Relaxed structures from a DFT study of Si substituting for Ru at the Σ9 (221)[1-10] symmetric tilt grain boundary in CsCl-type RuAl

They can include metastable forms and reference structures, such as a clean host or a free molecule. Learned potentials proposed many of the starting structures, and made any amorphous part.

A slab (Al72Ru71Si, net moment 3.9 μB), relaxed in r2SCAN with the first 21 atoms held:
144
Lattice="6.328 6.328 0 -6.328 6.328 0 0 0 36.23" pbc="T T F"
Al -2.109 6.254 15.664
Al 2.109 6.254 15.664
Al 0 12.582 15.664
Ru -4.219 7.867 16.067
Ru 0 7.867 16.067
Ru 4.219 7.867 16.067
Ru -2.109 4.2 17.331
Ru 2.109 4.2 17.331
Al -4.219 5.71 17.33
Al 0 5.71 17.33
Al 4.219 5.71 17.33
Ru 0 10.528 17.331
Al 0 2.807 17.37
Al -2.109 9.135 17.37
Al 2.109 9.135 17.37
Ru -4.219 7.859 18.601
Ru 0 7.859 18.601
Ru 4.219 7.859 18.601
Al -2.109 6.256 18.995
Al 2.109 6.256 18.995
Al 0 12.584 18.995
Si -0.003 9.934 6.094
Ru -4.307 4.886 6.315
Ru 4.302 4.887 6.316
Ru -0.003 4.996 6.492
Al -2.181 6.414 6.79
Al 2.177 6.413 6.791
Al -0.002 12.617 6.863
Ru -0.002 7.744 7.148
Ru -4.254 7.711 7.254
Ru 4.249 7.712 7.253
Al -0.002 2.708 7.791
Al -2.129 9.126 7.759
Al 2.124 9.127 7.76
Ru -2.053 4.205 8.035
Ru 2.048 4.204 8.036
Ru -0.003 10.518 8.34
Al -4.208 5.604 8.731
Al 4.203 5.605 8.731
Al -0.002 5.666 8.845
Ru -2.127 7.036 9.244
Ru 2.123 7.036 9.244
Ru -0.002 0.671 9.302
Al -2.103 2.123 9.721
Al 2.099 2.124 9.721
Al -0.002 8.411 9.73
Ru -0.002 3.503 10.212
Ru -2.122 9.825 10.217
Ru 2.119 9.825 10.217
Al -2.108 4.89 10.655
Al 2.105 4.89 10.654
Al -0.001 11.221 10.773
Ru -4.211 6.326 11.191
Ru -0.001 6.328 11.225
Ru 4.21 6.326 11.191
Al -0.001 1.431 11.781
Al -2.114 7.759 11.767
Al 2.111 7.758 11.766
Ru -2.106 2.816 12.23
Ru 2.103 2.816 12.229
Ru -0.001 9.128 12.242
Al -0.002 4.188 12.685
Al -2.111 10.518 12.685
Al 2.107 10.519 12.685
Ru -2.112 5.627 13.165
Ru 2.108 5.628 13.166
Ru -0.002 11.965 13.191
Al -4.215 7.006 13.633
Al 4.213 7.006 13.633
Al -0.001 7.001 13.652
Ru 0 2.108 14.402
Ru -2.113 8.435 14.394
Ru 2.113 8.435 14.396
Al -2.11 3.611 14.675
Al 2.11 3.611 14.674
Al 0 9.937 14.679
Ru -4.218 4.896 15.14
Ru 0 4.893 15.142
Ru 4.217 4.897 15.139
Ru -4.218 4.889 19.52
Ru 0.001 4.89 19.517
Ru 4.218 4.89 19.517
Al -2.108 3.605 19.983
Al 2.11 3.607 19.989
Al 0 9.933 19.983
Ru 0.004 2.098 20.282
Ru -2.112 8.426 20.283
Ru 2.11 8.424 20.284
Al -4.217 6.991 21.026
Al 0 6.989 21.029
Al 4.22 6.989 21.03
Ru -2.109 5.623 21.487
Ru 2.11 5.627 21.49
Ru 0.002 11.951 21.487
Al 0.002 4.184 21.971
Al -2.109 10.512 21.971
Al 2.111 10.509 21.983
Ru -2.108 2.796 22.422
Ru 2.111 2.797 22.431
Ru 0.001 9.124 22.422
Al -0.001 1.421 22.907
Al -2.105 7.749 22.906
Al 2.111 7.755 22.916
Ru -4.217 6.322 23.463
Ru 0.004 6.314 23.473
Ru 4.218 6.314 23.473
Al -2.113 4.887 23.946
Al 0.007 11.215 23.946
Al 2.111 4.884 23.958
Ru 0.002 3.502 24.434
Ru -2.107 9.83 24.434
Ru 2.111 9.836 24.47
Al -2.109 2.109 24.91
Al -4.216 8.435 24.928
Al 0.005 8.436 24.91
Ru 0.008 0.674 25.423
Ru -2.113 7.002 25.423
Ru 2.112 7 25.434
Al -4.216 5.616 25.947
Al 0.004 5.585 25.968
Al 4.22 5.585 25.969
Ru 2.112 4.207 26.439
Ru -2.123 4.222 26.451
Ru 0.019 10.55 26.452
Al -0.006 2.779 26.887
Al -2.098 9.107 26.886
Al 2.112 9.126 26.946
Ru -4.216 7.706 27.419
Ru 0.023 7.71 27.353
Ru 4.201 7.71 27.353
Al -0.015 0.026 27.901
Al 2.112 6.281 27.94
Al -2.089 6.355 27.9
Ru -0.058 4.869 28.477
Ru 4.281 4.867 28.479
Al -2.173 3.447 28.843
Al 0.07 9.775 28.843
Al 2.111 3.569 28.89
Ru -0.015 2.155 29.353
Ru 2.112 8.349 29.388
Ru -2.088 8.485 29.352
Al -0.057 7.036 29.729
Al 4.282 7.035 29.729
Al -4.216 7.367 29.841

A slab (Al72Ru71Si, net moment 3.6 μB), relaxed in r2SCAN with the first 21 atoms held:
144
Lattice="6.328 6.328 0 -6.328 6.328 0 0 0 36.23" pbc="T T F"
Al -2.109 6.254 15.664
Al 2.109 6.254 15.664
Al 0 12.582 15.664
Ru -4.219 7.867 16.067
Ru 0 7.867 16.067
Ru 4.219 7.867 16.067
Ru -2.109 4.2 17.331
Ru 2.109 4.2 17.331
Al -4.219 5.71 17.33
Al 0 5.71 17.33
Al 4.219 5.71 17.33
Ru 0 10.528 17.331
Al 0 2.807 17.37
Al -2.109 9.135 17.37
Al 2.109 9.135 17.37
Ru -4.219 7.859 18.601
Ru 0 7.859 18.601
Ru 4.219 7.859 18.601
Al -2.109 6.256 18.995
Al 2.109 6.256 18.995
Al 0 12.584 18.995
Ru -4.331 4.865 6.364
Ru 4.328 4.867 6.364
Ru -0.002 4.984 6.498
Si -0.002 10.02 6.54
Al -2.184 6.402 6.82
Al 2.181 6.402 6.82
Al -0.001 12.595 6.932
Ru -0.001 7.752 7.194
Ru -4.275 7.681 7.272
Ru 4.271 7.682 7.271
Al -0.002 2.725 7.791
Al -2.164 9.102 7.766
Al 2.16 9.102 7.768
Ru -2.072 4.202 8.065
Ru 2.069 4.202 8.065
Al -4.203 5.602 8.741
Al 4.2 5.601 8.74
Al -0.001 5.65 8.849
Ru -0.001 0.684 9.335
Ru -2.109 7.054 9.256
Ru 2.107 7.053 9.255
Al -2.11 2.12 9.724
Al 2.108 2.12 9.724
Al 0 8.431 9.717
Ru -0.001 3.499 10.226
Ru -2.118 9.831 10.227
Ru 2.117 9.832 10.227
Al -2.101 4.904 10.66
Al 2.1 4.904 10.66
Al -0.001 11.211 10.755
Ru -4.229 6.313 11.181
Ru 0 6.327 11.224
Ru 4.228 6.313 11.18
Al 0 1.434 11.811
Al -2.113 7.745 11.773
Al 2.112 7.745 11.772
Ru -2.11 2.816 12.228
Ru 2.109 2.816 12.227
Ru -0.001 9.131 12.221
Al -0.001 4.187 12.688
Al -2.105 10.522 12.697
Al 2.103 10.522 12.698
Ru -2.11 5.625 13.169
Ru 2.108 5.625 13.169
Ru -0.001 11.959 13.193
Al -4.214 7.003 13.627
Al -0.001 7.006 13.648
Al 4.213 7.003 13.627
Ru 0.001 2.108 14.393
Ru -2.116 8.435 14.392
Ru 2.116 8.435 14.392
Al -2.107 3.609 14.673
Al 2.108 3.61 14.673
Al 0 9.931 14.673
Ru -4.219 4.896 15.142
Ru 0 4.896 15.142
Ru 4.219 4.896 15.142
Ru -4.218 4.891 19.518
Ru 0 4.891 19.519
Ru 4.218 4.891 19.518
Al -2.109 3.608 19.982
Al 2.109 3.608 19.982
Al 0 9.935 19.982
Ru 0 2.097 20.278
Ru -2.109 8.425 20.279
Ru 2.109 8.426 20.279
Al -4.219 6.988 21.03
Al 0 6.989 21.03
Al 4.218 6.988 21.03
Ru -2.11 5.624 21.489
Ru 2.109 5.624 21.49
Ru -0.001 11.952 21.489
Al 0 4.188 21.976
Al -2.11 10.516 21.976
Al 2.109 10.516 21.976
Ru -2.11 2.798 22.42
Ru 2.109 2.798 22.42
Ru 0 9.126 22.42
Al 0 1.427 22.899
Al -2.109 7.755 22.899
Al 2.109 7.755 22.899
Ru -4.219 6.322 23.477
Ru -0.001 6.322 23.477
Ru 4.218 6.322 23.477
Al -2.109 4.882 23.955
Al 2.109 4.882 23.955
Al 0 11.21 23.955
Ru 0 3.507 24.444
Ru -2.109 9.835 24.443
Ru 2.109 9.835 24.443
Al -2.109 2.123 24.914
Al 2.109 2.123 24.914
Al 0 8.451 24.914
Ru 0 0.68 25.411
Ru -2.109 7.008 25.411
Ru 2.11 7.008 25.411
Al -4.219 5.586 25.973
Al 0 5.586 25.973
Al 4.219 5.586 25.973
Ru -2.109 4.217 26.448
Ru 2.109 4.217 26.448
Ru 0 10.545 26.448
Al 0 2.788 26.904
Al -2.11 9.116 26.904
Al 2.109 9.116 26.904
Ru -4.219 7.711 27.359
Ru 0 7.711 27.359
Ru 4.218 7.711 27.359
Al -0.001 0.001 27.902
Al -2.11 6.328 27.902
Al 2.109 6.329 27.902
Ru -4.219 4.895 28.494
Ru -0.001 4.895 28.494
Ru 4.218 4.895 28.494
Al -2.11 3.473 28.871
Al 2.109 3.473 28.871
Al 0 9.801 28.871
Ru 0 2.109 29.372
Ru -2.109 8.437 29.372
Ru 2.109 8.437 29.372
Al -4.219 7.091 29.735
Al -0.001 7.091 29.735
Al 4.218 7.091 29.735
